Relaxed structures from a DFT study of these cases:
- tricarbonyl(trimethylenemethane)ruthenium adsorbed on a full inhibitor layer of methanethiol (bound by MeSH → CH3S* + ½ H2; 6.2 per nm²) on bare TiN(100)
- the reaction Ru(tmm)(CO)3 → Ru(tmm)(CO)2* + CO* (Ru(tmm)(CO)3 = tricarbonyl(trimethylenemethane)ruthenium) at a full inhibitor layer of methanethiol (bound by MeSH → CH3S* + ½ H2; 6.2 per nm²) on bare TiN(100)
- the reaction [CH3S]* + Ru(tmm)(CO)3 → [CH3S]Ru(tmm)(CO)2* + CO (Ru(tmm)(CO)3 = tricarbonyl(trimethylenemethane)ruthenium) at a full inhibitor layer of methanethiol (bound by MeSH → CH3S* + ½ H2; 6.2 per nm²) on bare TiN(100)
- tricarbonyl(trimethylenemethane)ruthenium adsorbed on a full inhibitor layer of methanethiol (bound by MeSH → CH3S* + ½ H2; 6.2 per nm²), less one molecule per cell, on bare TiN(100)
- the reaction [CH3S]* + Ru(tmm)(CO)3 → [CH3S]Ru(tmm)(CO)2* + CO (Ru(tmm)(CO)3 = tricarbonyl(trimethylenemethane)ruthenium) at a full inhibitor layer of methanethiol (bound by MeSH → CH3S* + ½ H2; 6.2 per nm²), less one molecule per cell, on bare TiN(100)
- the reaction Ru(tmm)(CO)3 → Ru(tmm)(CO)2* + CO* (Ru(tmm)(CO)3 = tricarbonyl(trimethylenemethane)ruthenium) at a full inhibitor layer of methanethiol (bound by MeSH → CH3S* + ½ H2; 6.2 per nm²), less one molecule per cell, on bare TiN(100)

They can include metastable forms and reference structures, such as a clean host or a free molecule. Learned potentials proposed many of the starting structures, and made any amorphous part.

A slab (C17H36N80O3RuS10Ti80), relaxed in r2SCAN+rVV10 with the first 80 atoms held:
227
Lattice="13.3585 0 0 0 13.3585 0 0 0 30" pbc="T T F"
N 0 0 6
N 6.679 0 6
Ti 4.676 0.668 6
Ti 11.355 0.668 6
N 2.672 1.336 6
N 9.351 1.336 6
Ti 0.668 2.004 6
Ti 7.347 2.004 6
N 5.343 2.672 6
N 12.023 2.672 6
Ti 3.34 3.34 6
Ti 10.019 3.34 6
N 1.336 4.008 6
N 8.015 4.008 6
Ti 6.011 4.676 6
Ti 12.691 4.676 6
N 4.008 5.343 6
N 10.687 5.343 6
Ti 2.004 6.011 6
Ti 8.683 6.011 6
N 0 6.679 6
N 6.679 6.679 6
Ti 4.676 7.347 6
Ti 11.355 7.347 6
N 2.672 8.015 6
N 9.351 8.015 6
Ti 0.668 8.683 6
Ti 7.347 8.683 6
N 5.343 9.351 6
N 12.023 9.351 6
Ti 3.34 10.019 6
Ti 10.019 10.019 6
N 1.336 10.687 6
N 8.015 10.687 6
Ti 6.011 11.355 6
Ti 12.691 11.355 6
N 4.008 12.023 6
N 10.687 12.023 6
Ti 2.004 12.691 6
Ti 8.683 12.691 6
Ti 0 0 8.112
Ti 6.679 0 8.112
N 4.676 0.668 8.112
N 11.355 0.668 8.112
Ti 2.672 1.336 8.112
Ti 9.351 1.336 8.112
N 0.668 2.004 8.112
N 7.347 2.004 8.112
Ti 5.343 2.672 8.112
Ti 12.023 2.672 8.112
N 3.34 3.34 8.112
N 10.019 3.34 8.112
Ti 1.336 4.008 8.112
Ti 8.015 4.008 8.112
N 6.011 4.676 8.112
N 12.691 4.676 8.112
Ti 4.008 5.343 8.112
Ti 10.687 5.343 8.112
N 2.004 6.011 8.112
N 8.683 6.011 8.112
Ti 0 6.679 8.112
Ti 6.679 6.679 8.112
N 4.676 7.347 8.112
N 11.355 7.347 8.112
Ti 2.672 8.015 8.112
Ti 9.351 8.015 8.112
N 0.668 8.683 8.112
N 7.347 8.683 8.112
Ti 5.343 9.351 8.112
Ti 12.023 9.351 8.112
N 3.34 10.019 8.112
N 10.019 10.019 8.112
Ti 1.336 10.687 8.112
Ti 8.015 10.687 8.112
N 6.011 11.355 8.112
N 12.691 11.355 8.112
Ti 4.008 12.023 8.112
Ti 10.687 12.023 8.112
N 2.004 12.691 8.112
N 8.683 12.691 8.112
N 6.681 0.021 10.25
Ti 11.338 0.618 10.225
Ti 4.635 0.707 10.217
Ti 0.709 1.966 10.215
Ti 7.364 2.053 10.224
N 5.349 2.687 10.245
N 12.02 2.651 10.25
Ti 3.339 3.339 10.24
Ti 10.001 3.376 10.223
Ti 6.007 4.677 10.211
Ti 12.679 4.671 10.234
Ti 1.991 6.004 10.233
Ti 8.702 5.958 10.222
N 6.677 6.698 10.24
Ti 11.35 7.294 10.186
Ti 4.625 7.384 10.232
N 9.351 8.017 10.227
Ti 0.718 8.646 10.233
Ti 7.351 8.737 10.187
N 12.024 9.332 10.239
Ti 3.353 10.025 10.232
Ti 10 10.076 10.222
Ti 6.024 11.36 10.234
Ti 12.695 11.352 10.205
Ti 2.003 12.69 10.241
Ti 8.701 12.657 10.221
N 13.353 13.342 10.245
N 2.672 1.335 10.281
N 9.352 1.337 10.261
N 1.331 3.993 10.266
N 8.009 4.016 10.294
N 10.688 5.33 10.283
N 4.001 5.357 10.265
N 13.353 6.663 10.253
N 2.672 8.014 10.291
N 5.349 9.367 10.252
N 1.343 10.672 10.265
N 8.014 10.701 10.284
N 4.012 12.037 10.265
N 10.692 12.015 10.293
Ti 6.684 0.019 12.214
Ti 12.018 2.656 12.215
Ti 6.673 6.696 12.2
N 11.308 7.365 12.222
Ti 9.35 8.018 12.186
N 7.394 8.668 12.224
Ti 12.029 9.335 12.198
N 12.698 11.261 12.228
N 4.71 0.731 12.264
N 11.326 0.679 12.324
Ti 9.354 1.338 12.274
N 0.631 1.937 12.258
N 7.379 1.992 12.317
Ti 5.343 2.728 12.343
N 10.039 3.307 12.301
N 3.376 3.354 12.327
N 12.687 4.597 12.325
N 6.003 4.767 12.251
N 1.938 5.983 12.283
N 8.66 6.065 12.307
Ti 13.33 6.632 12.346
N 4.712 7.403 12.317
N 0.632 8.627 12.319
Ti 5.374 9.398 12.346
N 3.405 10.045 12.281
N 10.042 9.973 12.327
N 6.016 11.435 12.326
N 1.963 12.673 12.324
N 8.664 12.728 12.294
Ti 13.353 13.302 12.337
Ti 1.36 3.933 12.363
Ti 3.963 5.406 12.369
Ti 1.382 10.62 12.369
Ti 3.984 12.094 12.361
Ti 7.989 4.011 12.611
Ti 10.688 5.354 12.645
Ti 8.013 10.682 12.647
Ti 10.71 12.018 12.62
Ti 2.668 1.332 12.703
Ti 2.674 8.012 12.683
S 6.132 3.541 14.548
S 12.045 6.488 14.537
S 6.656 9.544 14.54
S 12.57 12.383 14.516
S 3.759 0.019 14.585
S 1.554 2.623 14.586
S 9.397 4.539 14.634
S 3.119 6.353 14.576
S 2.24 9.657 14.575
S 9.262 11.577 14.642
O 9.41 1.407 14.807
H 8.489 6.782 14.787
H 10.267 9.386 14.906
H 6.821 1.285 15.119
H 5.299 7.258 15.135
H 0.066 8.75 15.153
H 12.019 1.265 15.255
H 12.966 4.369 15.271
H 5.772 11.676 15.278
H 1.685 12.385 15.343
H 3.626 3.6 15.373
C 8.706 5.975 15.492
C 6.363 2.128 15.645
C 9.942 10.184 15.579
C 12.331 0.333 15.73
C 4.434 6.897 15.692
C 0.939 9.101 15.703
C 2.724 3.207 15.839
C 12.663 5.299 15.755
C 6.012 10.724 15.753
C 2.576 12.788 15.822
C 9.454 1.532 15.95
H 5.388 1.804 16.006
H 7.781 5.68 15.987
H 13.279 0.52 16.233
H 9.427 6.335 16.226
H 9.174 9.788 16.245
H 5.103 10.312 16.194
H 10.805 10.526 16.152
H 0.169 5.73 16.262
H 4.73 6.05 16.313
H 4.063 7.71 16.319
H 1.318 8.28 16.313
H 0.653 9.941 16.338
H 2.245 3.996 16.419
H 3.051 12.003 16.411
H 11.582 0.023 16.454
H 2.304 0.264 16.468
H 2.98 2.374 16.495
H 6.994 2.409 16.482
H 11.874 5.091 16.479
H 6.763 10.88 16.53
H 9.613 12.208 17.472
H 7.376 13.186 17.453
Ru 9.51 1.664 17.86
C 11.318 2.289 17.998
C 8.715 3.394 18.047
O 12.399 2.644 18.115
O 8.208 4.402 18.238
C 7.669 0.458 18.285
C 9.873 12.853 18.303
H 6.877 1.026 18.757
H 10.82 12.657 18.793
C 8.82 0.102 19.052
C 9.242 1.081 20.006
H 10.172 0.924 20.537
H 8.489 1.661 20.526

A slab (C17H36N80O3RuS10Ti80), relaxed in r2SCAN+rVV10 with the first 80 atoms held:
227
Lattice="13.3585 0 0 0 13.3585 0 0 0 30" pbc="T T F"
N 0 0 6
N 6.679 0 6
Ti 4.676 0.668 6
Ti 11.355 0.668 6
N 2.672 1.336 6
N 9.351 1.336 6
Ti 0.668 2.004 6
Ti 7.347 2.004 6
N 5.343 2.672 6
N 12.023 2.672 6
Ti 3.34 3.34 6
Ti 10.019 3.34 6
N 1.336 4.008 6
N 8.015 4.008 6
Ti 6.011 4.676 6
Ti 12.691 4.676 6
N 4.008 5.343 6
N 10.687 5.343 6
Ti 2.004 6.011 6
Ti 8.683 6.011 6
N 0 6.679 6
N 6.679 6.679 6
Ti 4.676 7.347 6
Ti 11.355 7.347 6
N 2.672 8.015 6
N 9.351 8.015 6
Ti 0.668 8.683 6
Ti 7.347 8.683 6
N 5.343 9.351 6
N 12.023 9.351 6
Ti 3.34 10.019 6
Ti 10.019 10.019 6
N 1.336 10.687 6
N 8.015 10.687 6
Ti 6.011 11.355 6
Ti 12.691 11.355 6
N 4.008 12.023 6
N 10.687 12.023 6
Ti 2.004 12.691 6
Ti 8.683 12.691 6
Ti 0 0 8.112
Ti 6.679 0 8.112
N 4.676 0.668 8.112
N 11.355 0.668 8.112
Ti 2.672 1.336 8.112
Ti 9.351 1.336 8.112
N 0.668 2.004 8.112
N 7.347 2.004 8.112
Ti 5.343 2.672 8.112
Ti 12.023 2.672 8.112
N 3.34 3.34 8.112
N 10.019 3.34 8.112
Ti 1.336 4.008 8.112
Ti 8.015 4.008 8.112
N 6.011 4.676 8.112
N 12.691 4.676 8.112
Ti 4.008 5.343 8.112
Ti 10.687 5.343 8.112
N 2.004 6.011 8.112
N 8.683 6.011 8.112
Ti 0 6.679 8.112
Ti 6.679 6.679 8.112
N 4.676 7.347 8.112
N 11.355 7.347 8.112
Ti 2.672 8.015 8.112
Ti 9.351 8.015 8.112
N 0.668 8.683 8.112
N 7.347 8.683 8.112
Ti 5.343 9.351 8.112
Ti 12.023 9.351 8.112
N 3.34 10.019 8.112
N 10.019 10.019 8.112
Ti 1.336 10.687 8.112
Ti 8.015 10.687 8.112
N 6.011 11.355 8.112
N 12.691 11.355 8.112
Ti 4.008 12.023 8.112
Ti 10.687 12.023 8.112
N 2.004 12.691 8.112
N 8.683 12.691 8.112
N 6.678 0.02 10.243
Ti 11.352 0.61 10.206
Ti 4.633 0.706 10.219
N 9.351 1.336 10.232
Ti 0.711 1.966 10.219
Ti 7.349 2.063 10.207
N 12.024 2.652 10.242
Ti 3.346 3.341 10.248
Ti 10.003 3.388 10.199
Ti 6.007 4.68 10.22
Ti 12.683 4.675 10.232
Ti 1.992 6.005 10.237
Ti 8.699 5.958 10.225
N 6.679 6.695 10.246
Ti 11.351 7.299 10.19
Ti 4.628 7.382 10.238
N 9.351 8.015 10.235
Ti 0.714 8.648 10.238
Ti 7.351 8.731 10.19
N 12.023 9.335 10.247
Ti 3.351 10.025 10.237
Ti 10.003 10.071 10.226
Ti 6.019 11.355 10.232
Ti 12.695 11.35 10.221
Ti 8.699 12.643 10.2
Ti 1.999 12.689 10.247
N 13.355 13.342 10.249
N 2.672 1.336 10.287
N 5.347 2.688 10.251
N 1.334 3.993 10.269
N 8.009 4.02 10.286
N 10.688 5.335 10.284
N 4.002 5.356 10.268
N 13.353 6.666 10.255
N 2.671 8.015 10.293
N 5.349 9.364 10.255
N 1.341 10.674 10.267
N 8.014 10.695 10.285
N 4.01 12.037 10.269
N 10.693 12.01 10.286
Ti 6.683 0.015 12.205
Ti 9.35 1.336 12.191
Ti 12.019 2.657 12.203
Ti 6.675 6.685 12.21
N 11.306 7.365 12.221
Ti 9.351 8.014 12.199
N 7.395 8.665 12.22
Ti 12.026 9.346 12.211
N 4.717 0.728 12.262
N 11.307 0.684 12.282
N 0.627 1.944 12.263
N 7.395 1.988 12.291
Ti 5.366 2.727 12.348
N 10.039 3.295 12.253
N 3.387 3.356 12.34
N 12.686 4.595 12.324
N 6.003 4.757 12.274
N 1.938 5.986 12.287
N 4.713 7.402 12.32
N 0.63 8.627 12.32
N 3.405 10.043 12.288
N 12.699 11.274 12.28
N 6.015 11.436 12.324
N 1.958 12.675 12.34
N 8.663 12.736 12.255
Ti 13.339 13.304 12.345
Ti 1.358 3.932 12.368
Ti 3.959 5.405 12.372
N 8.665 6.049 12.356
Ti 13.325 6.636 12.35
Ti 5.376 9.393 12.35
N 10.037 9.979 12.353
Ti 1.383 10.626 12.371
Ti 3.986 12.097 12.368
Ti 8.011 3.998 12.646
Ti 10.692 5.342 12.64
Ti 8.009 10.687 12.634
Ti 10.693 12.034 12.64
Ti 2.673 1.336 12.702
Ti 2.67 8.016 12.688
S 12.031 6.488 14.537
S 6.668 9.534 14.533
S 3.767 0.046 14.592
S 1.584 2.626 14.593
S 6.344 3.451 14.571
S 9.556 4.268 14.604
S 3.123 6.357 14.58
S 2.211 9.681 14.581
S 9.152 11.749 14.603
S 12.355 12.632 14.575
H 11.219 1.408 14.779
H 7.5 1.342 14.911
H 5.275 7.325 15.142
H 0.056 8.713 15.135
H 12.981 4.379 15.249
H 8.513 6.37 15.2
H 10.07 9.581 15.176
H 3.698 3.581 15.286
H 5.781 11.661 15.276
H 1.649 12.462 15.295
C 11.707 0.709 15.467
C 6.973 2.06 15.547
C 12.722 5.319 15.736
C 4.441 6.895 15.697
C 0.885 9.15 15.693
C 9.806 10.486 15.727
C 5.966 10.691 15.738
C 2.812 3.202 15.792
C 8.909 5.514 15.75
C 2.541 12.833 15.797
H 12.528 1.227 15.963
H 6.136 1.554 16.028
H 5.019 10.285 16.097
H 10.969 0.38 16.2
H 0.268 5.756 16.162
H 0.532 10.021 16.248
H 10.703 10.88 16.206
H 7.672 2.43 16.298
H 8.108 5.067 16.338
H 4.788 6.029 16.263
H 2.268 0.311 16.442
H 3.096 2.367 16.434
H 2.37 3.999 16.39
H 9.714 5.849 16.404
H 4.051 7.653 16.378
H 1.27 8.4 16.384
H 2.981 12.032 16.391
H 11.992 5.129 16.522
H 9.049 10.241 16.473
H 6.658 10.815 16.569
O 7.786 12.918 17.667
O 10.693 3.176 17.768
H 11.349 11.835 18.233
C 8.622 0.005 18.308
H 12.502 13.263 18.272
C 10.422 2.245 18.375
C 11.683 12.731 18.74
Ru 10.007 0.703 19.429
H 9.959 11.311 20.198
C 11.514 12.823 20.156
H 12.66 1.3 20.3
C 11.837 0.737 20.722
C 8.844 1.598 20.651
C 10.322 12.219 20.664
O 8.169 2.118 21.415
H 10.076 12.348 21.711
H 11.628 0.91 21.77

A slab (C17H36N80O3RuS10Ti80), relaxed in r2SCAN+rVV10 with the first 80 atoms held:
227
Lattice="13.3585 0 0 0 13.3585 0 0 0 30" pbc="T T F"
N 0 0 6
N 6.679 0 6
Ti 4.676 0.668 6
Ti 11.355 0.668 6
N 2.672 1.336 6
N 9.351 1.336 6
Ti 0.668 2.004 6
Ti 7.347 2.004 6
N 5.343 2.672 6
N 12.023 2.672 6
Ti 3.34 3.34 6
Ti 10.019 3.34 6
N 1.336 4.008 6
N 8.015 4.008 6
Ti 6.011 4.676 6
Ti 12.691 4.676 6
N 4.008 5.343 6
N 10.687 5.343 6
Ti 2.004 6.011 6
Ti 8.683 6.011 6
N 0 6.679 6
N 6.679 6.679 6
Ti 4.676 7.347 6
Ti 11.355 7.347 6
N 2.672 8.015 6
N 9.351 8.015 6
Ti 0.668 8.683 6
Ti 7.347 8.683 6
N 5.343 9.351 6
N 12.023 9.351 6
Ti 3.34 10.019 6
Ti 10.019 10.019 6
N 1.336 10.687 6
N 8.015 10.687 6
Ti 6.011 11.355 6
Ti 12.691 11.355 6
N 4.008 12.023 6
N 10.687 12.023 6
Ti 2.004 12.691 6
Ti 8.683 12.691 6
Ti 0 0 8.112
Ti 6.679 0 8.112
N 4.676 0.668 8.112
N 11.355 0.668 8.112
Ti 2.672 1.336 8.112
Ti 9.351 1.336 8.112
N 0.668 2.004 8.112
N 7.347 2.004 8.112
Ti 5.343 2.672 8.112
Ti 12.023 2.672 8.112
N 3.34 3.34 8.112
N 10.019 3.34 8.112
Ti 1.336 4.008 8.112
Ti 8.015 4.008 8.112
N 6.011 4.676 8.112
N 12.691 4.676 8.112
Ti 4.008 5.343 8.112
Ti 10.687 5.343 8.112
N 2.004 6.011 8.112
N 8.683 6.011 8.112
Ti 0 6.679 8.112
Ti 6.679 6.679 8.112
N 4.676 7.347 8.112
N 11.355 7.347 8.112
Ti 2.672 8.015 8.112
Ti 9.351 8.015 8.112
N 0.668 8.683 8.112
N 7.347 8.683 8.112
Ti 5.343 9.351 8.112
Ti 12.023 9.351 8.112
N 3.34 10.019 8.112
N 10.019 10.019 8.112
Ti 1.336 10.687 8.112
Ti 8.015 10.687 8.112
N 6.011 11.355 8.112
N 12.691 11.355 8.112
Ti 4.008 12.023 8.112
Ti 10.687 12.023 8.112
N 2.004 12.691 8.112
N 8.683 12.691 8.112
Ti 11.327 0.624 10.231
Ti 4.643 0.701 10.22
N 9.355 1.342 10.216
Ti 0.711 1.961 10.219
Ti 7.38 2.042 10.237
N 5.355 2.685 10.25
Ti 3.34 3.332 10.239
Ti 9.994 3.361 10.248
Ti 6.007 4.686 10.227
Ti 12.68 4.671 10.23
Ti 1.993 6.004 10.235
Ti 8.697 5.964 10.229
Ti 11.343 7.297 10.192
Ti 4.627 7.38 10.228
N 9.342 8.021 10.233
Ti 0.711 8.649 10.233
Ti 7.327 8.724 10.21
N 12.026 9.337 10.229
Ti 3.361 10.018 10.247
Ti 10.016 10.08 10.21
Ti 6.008 11.352 10.235
Ti 12.686 11.366 10.207
Ti 2.012 12.687 10.245
Ti 8.72 12.686 10.239
N 0.001 13.345 10.244
N 6.685 0.013 10.259
N 2.676 1.33 10.282
N 12.021 2.654 10.252
N 1.333 3.991 10.272
N 8.009 4.016 10.297
N 4.002 5.35 10.263
N 10.685 5.333 10.276
N 6.675 6.697 10.254
N 13.35 6.664 10.252
N 2.665 8.015 10.292
N 5.345 9.364 10.26
N 1.342 10.673 10.269
N 8.013 10.703 10.261
N 4.012 12.031 10.27
N 10.693 12.022 10.26
Ti 6.675 0.01 12.231
Ti 12.023 2.671 12.216
Ti 6.657 6.719 12.24
N 11.3 7.377 12.232
Ti 9.334 8.019 12.193
Ti 12.018 9.348 12.189
N 12.678 11.286 12.241
N 4.718 0.72 12.262
N 11.36 0.657 12.295
Ti 9.357 1.292 12.313
N 0.635 1.94 12.254
N 7.377 1.975 12.297
Ti 5.361 2.716 12.347
N 3.382 3.343 12.327
N 10.054 3.341 12.287
N 12.691 4.596 12.317
N 5.995 4.764 12.275
N 1.939 5.994 12.281
N 8.654 6.079 12.313
Ti 13.326 6.636 12.348
N 4.671 7.377 12.267
N 0.61 8.62 12.289
N 7.386 8.699 12.283
N 3.399 10.038 12.303
N 10.055 10.025 12.286
N 1.968 12.67 12.325
N 8.688 12.696 12.338
Ti 1.371 3.924 12.37
Ti 3.96 5.39 12.386
Ti 5.368 9.382 12.447
Ti 1.369 10.643 12.373
Ti 8.072 10.735 12.358
N 6.023 11.401 12.356
Ti 4.011 12.07 12.379
Ti 13.33 13.31 12.352
Ti 7.991 4.014 12.642
Ti 2.683 1.301 12.707
Ti 10.688 5.359 12.663
Ti 2.664 8.006 12.664
Ti 10.725 12.012 12.77
C 9.882 1.469 14.396
H 10.42 9.072 14.428
S 6.293 3.465 14.544
S 12.067 6.431 14.54
S 2.093 9.64 14.531
S 1.578 2.542 14.58
S 9.404 4.558 14.631
S 3.105 6.142 14.605
S 12.618 12.332 14.575
S 3.823 13.351 14.591
S 6.09 8.99 14.722
S 9.333 11.211 14.844
H 8.321 6.721 14.882
H 7.234 1.266 14.98
H 13.252 8.76 15.05
H 12.991 4.287 15.185
O 10.439 1.741 15.346
C 10.217 9.69 15.305
H 1.793 12.277 15.339
H 3.71 3.36 15.354
C 6.84 2.091 15.58
C 8.712 5.95 15.552
H 5.252 6.713 15.615
C 0.755 9.109 15.619
C 12.689 5.195 15.706
C 2.775 3.067 15.83
H 11.164 9.953 15.774
C 2.641 12.754 15.824
H 12.88 1.003 15.885
C 4.35 6.19 15.929
H 4.018 8.698 15.94
H 9.605 9.126 16.004
H 6.358 11.635 15.968
H 5.982 1.724 16.143
C 4.904 9.31 16.058
H 4.605 10.355 16.05
C 12.549 13.344 16.081
H 4.606 5.16 16.173
H 0.198 5.61 16.222
H 7.898 5.583 16.176
H 9.498 6.38 16.173
H 1.111 8.289 16.245
H 0.462 9.955 16.241
H 7.616 2.438 16.261
H 2.293 0.24 16.417
H 2.362 3.914 16.377
H 11.903 4.958 16.424
H 2.961 2.24 16.515
H 3.142 12.034 16.472
H 11.542 13.338 16.486
H 7.551 9.516 16.69
H 3.925 6.676 16.806
H 13.22 12.876 16.802
C 6.646 12.063 16.92
H 5.398 9.084 17.003
Ru 8.872 11.976 17.232
H 6.186 13.006 17.186
C 9.177 0.45 17.491
C 7.812 10.03 17.606
O 9.278 1.525 17.902
C 10.532 11.434 17.925
C 7.1 11.211 17.972
H 8.259 9.436 18.395
O 11.508 11.069 18.422
C 7.709 11.914 19.071
H 7.304 12.875 19.365
H 8.165 11.336 19.867

A slab (C17H36N80O3RuS10Ti80), relaxed in r2SCAN+rVV10 with the first 80 atoms held:
227
Lattice="13.3585 0 0 0 13.3585 0 0 0 30" pbc="T T F"
N 0 0 6
N 6.679 0 6
Ti 4.676 0.668 6
Ti 11.355 0.668 6
N 2.672 1.336 6
N 9.351 1.336 6
Ti 0.668 2.004 6
Ti 7.347 2.004 6
N 5.343 2.672 6
N 12.023 2.672 6
Ti 3.34 3.34 6
Ti 10.019 3.34 6
N 1.336 4.008 6
N 8.015 4.008 6
Ti 6.011 4.676 6
Ti 12.691 4.676 6
N 4.008 5.343 6
N 10.687 5.343 6
Ti 2.004 6.011 6
Ti 8.683 6.011 6
N 0 6.679 6
N 6.679 6.679 6
Ti 4.676 7.347 6
Ti 11.355 7.347 6
N 2.672 8.015 6
N 9.351 8.015 6
Ti 0.668 8.683 6
Ti 7.347 8.683 6
N 5.343 9.351 6
N 12.023 9.351 6
Ti 3.34 10.019 6
Ti 10.019 10.019 6
N 1.336 10.687 6
N 8.015 10.687 6
Ti 6.011 11.355 6
Ti 12.691 11.355 6
N 4.008 12.023 6
N 10.687 12.023 6
Ti 2.004 12.691 6
Ti 8.683 12.691 6
Ti 0 0 8.112
Ti 6.679 0 8.112
N 4.676 0.668 8.112
N 11.355 0.668 8.112
Ti 2.672 1.336 8.112
Ti 9.351 1.336 8.112
N 0.668 2.004 8.112
N 7.347 2.004 8.112
Ti 5.343 2.672 8.112
Ti 12.023 2.672 8.112
N 3.34 3.34 8.112
N 10.019 3.34 8.112
Ti 1.336 4.008 8.112
Ti 8.015 4.008 8.112
N 6.011 4.676 8.112
N 12.691 4.676 8.112
Ti 4.008 5.343 8.112
Ti 10.687 5.343 8.112
N 2.004 6.011 8.112
N 8.683 6.011 8.112
Ti 0 6.679 8.112
Ti 6.679 6.679 8.112
N 4.676 7.347 8.112
N 11.355 7.347 8.112
Ti 2.672 8.015 8.112
Ti 9.351 8.015 8.112
N 0.668 8.683 8.112
N 7.347 8.683 8.112
Ti 5.343 9.351 8.112
Ti 12.023 9.351 8.112
N 3.34 10.019 8.112
N 10.019 10.019 8.112
Ti 1.336 10.687 8.112
Ti 8.015 10.687 8.112
N 6.011 11.355 8.112
N 12.691 11.355 8.112
Ti 4.008 12.023 8.112
Ti 10.687 12.023 8.112
N 2.004 12.691 8.112
N 8.683 12.691 8.112
Ti 11.318 0.628 10.239
Ti 4.635 0.71 10.218
N 9.351 1.336 10.222
Ti 0.709 1.963 10.217
Ti 7.383 2.046 10.241
N 5.351 2.686 10.246
Ti 3.338 3.34 10.243
Ti 9.995 3.357 10.234
Ti 6.008 4.672 10.212
Ti 12.678 4.674 10.23
Ti 1.992 6.005 10.233
Ti 8.706 5.953 10.221
N 6.678 6.693 10.241
Ti 11.351 7.298 10.186
Ti 4.627 7.382 10.233
N 9.351 8.014 10.228
Ti 0.717 8.647 10.233
Ti 7.35 8.73 10.187
N 12.024 9.337 10.24
Ti 3.352 10.025 10.233
Ti 9.997 10.075 10.221
Ti 6.022 11.357 10.231
Ti 12.695 11.358 10.212
Ti 2.006 12.691 10.242
Ti 8.706 12.675 10.236
N 13.351 13.345 10.246
N 6.681 0.019 10.253
N 2.672 1.336 10.28
N 12.021 2.653 10.252
N 1.33 3.993 10.268
N 8.011 4.014 10.294
N 10.689 5.329 10.276
N 4.003 5.355 10.267
N 13.353 6.665 10.252
N 2.672 8.015 10.291
N 5.349 9.365 10.252
N 1.341 10.675 10.266
N 8.012 10.702 10.28
N 4.013 12.037 10.268
N 10.691 12.017 10.296
Ti 6.678 0.011 12.219
Ti 12.023 2.66 12.218
Ti 6.674 6.689 12.202
N 11.308 7.367 12.218
Ti 9.351 8.013 12.187
N 7.394 8.661 12.222
Ti 12.029 9.341 12.198
N 4.707 0.731 12.26
N 11.346 0.684 12.309
Ti 9.35 1.337 12.328
N 0.636 1.942 12.257
N 7.354 1.993 12.313
Ti 5.362 2.725 12.348
N 10.05 3.324 12.286
N 3.379 3.356 12.328
N 12.689 4.601 12.324
N 6.008 4.759 12.25
N 1.938 5.984 12.281
N 8.662 6.058 12.328
Ti 13.329 6.637 12.346
N 4.713 7.401 12.317
N 0.632 8.628 12.316
Ti 5.372 9.393 12.345
N 3.405 10.046 12.279
N 10.043 9.968 12.315
N 12.699 11.27 12.254
N 6.01 11.43 12.324
N 1.964 12.675 12.328
N 8.649 12.708 12.293
Ti 13.344 13.306 12.348
Ti 1.359 3.937 12.365
Ti 3.961 5.403 12.373
Ti 1.382 10.625 12.372
Ti 3.983 12.096 12.365
Ti 7.997 4.009 12.65
Ti 8.01 10.677 12.632
Ti 10.71 12.029 12.627
Ti 2.67 1.338 12.706
Ti 10.692 5.349 12.654
Ti 2.673 8.014 12.683
C 9.319 1.32 14.518
S 12.049 6.502 14.536
S 6.644 9.545 14.542
S 3.762 0.049 14.589
S 1.563 2.63 14.583
S 6.181 3.599 14.561
S 9.474 4.459 14.635
S 3.107 6.36 14.572
S 2.241 9.663 14.57
S 9.267 11.527 14.622
S 12.505 12.471 14.562
H 10.429 9.392 14.806
H 8.415 6.612 14.985
H 11.919 1.381 15.216
H 5.259 7.313 15.158
H 0.096 8.694 15.16
H 5.624 11.636 15.207
H 6.686 1.342 15.328
H 3.647 3.6 15.343
H 13.017 4.407 15.258
H 1.673 12.431 15.336
C 9.992 10.122 15.493
C 8.812 5.821 15.628
C 12.193 0.459 15.732
O 9.281 1.286 15.651
C 12.705 5.329 15.749
C 4.408 6.905 15.705
C 0.945 9.11 15.704
C 5.977 10.743 15.724
C 6.457 2.3 15.795
C 2.745 3.218 15.821
C 2.569 12.819 15.819
H 9.226 9.617 16.08
H 10.872 10.536 16.06
H 0.207 5.785 16.24
H 9.61 6.234 16.245
H 13.114 0.639 16.284
H 8.006 5.438 16.254
H 4.733 6.046 16.293
H 0.62 9.97 16.288
H 5.139 10.288 16.253
H 11.398 0.173 16.421
H 5.534 2.182 16.362
H 2.277 4.015 16.398
H 4.011 7.68 16.362
H 1.345 8.34 16.366
H 6.756 11.025 16.434
H 3.033 12.025 16.404
H 2.299 0.289 16.474
H 3.002 2.387 16.48
H 7.269 2.586 16.462
H 11.936 5.112 16.49
H 8.614 12.107 17.744
H 7.905 9.686 17.928
C 11.583 8.542 18.032
Ru 10.736 10.232 18.017
C 12.334 11.227 18
O 12.09 7.515 18.135
O 13.303 11.836 18.132
C 9.333 11.91 18.533
C 8.674 9.57 18.685
H 9.814 12.778 18.966
H 8.666 8.635 19.23
C 9.208 10.728 19.318
C 10.376 10.446 20.123
H 10.904 11.276 20.578
H 10.409 9.516 20.677
